Relaxed crystal structures

Ti2ON (P4/mmm), relaxed in r2SCAN:
{"group": "P4/mmm", "cell": {"a": 3.005, "c": 4.253}, "sites": [["Ti", "1a", 0, 0, 0], ["Ti", "1d", 0.5, 0.5, 0.5], ["O", "1b", 0, 0, 0.5], ["N", "1c", 0.5, 0.5, 0]]}

ZnMoN2 (P63mc), relaxed in r2SCANh:
{"group": "P6_3mc", "cell": {"a": 2.906, "c": 11.384}, "sites": [["Zn", "2b", "1/3", "2/3", 0], ["Mo", "2b", "1/3", "2/3", 0.2293], ["N", "2b", "1/3", "2/3", 0.6127], ["N", "2b", "1/3", "2/3", 0.8353]]}
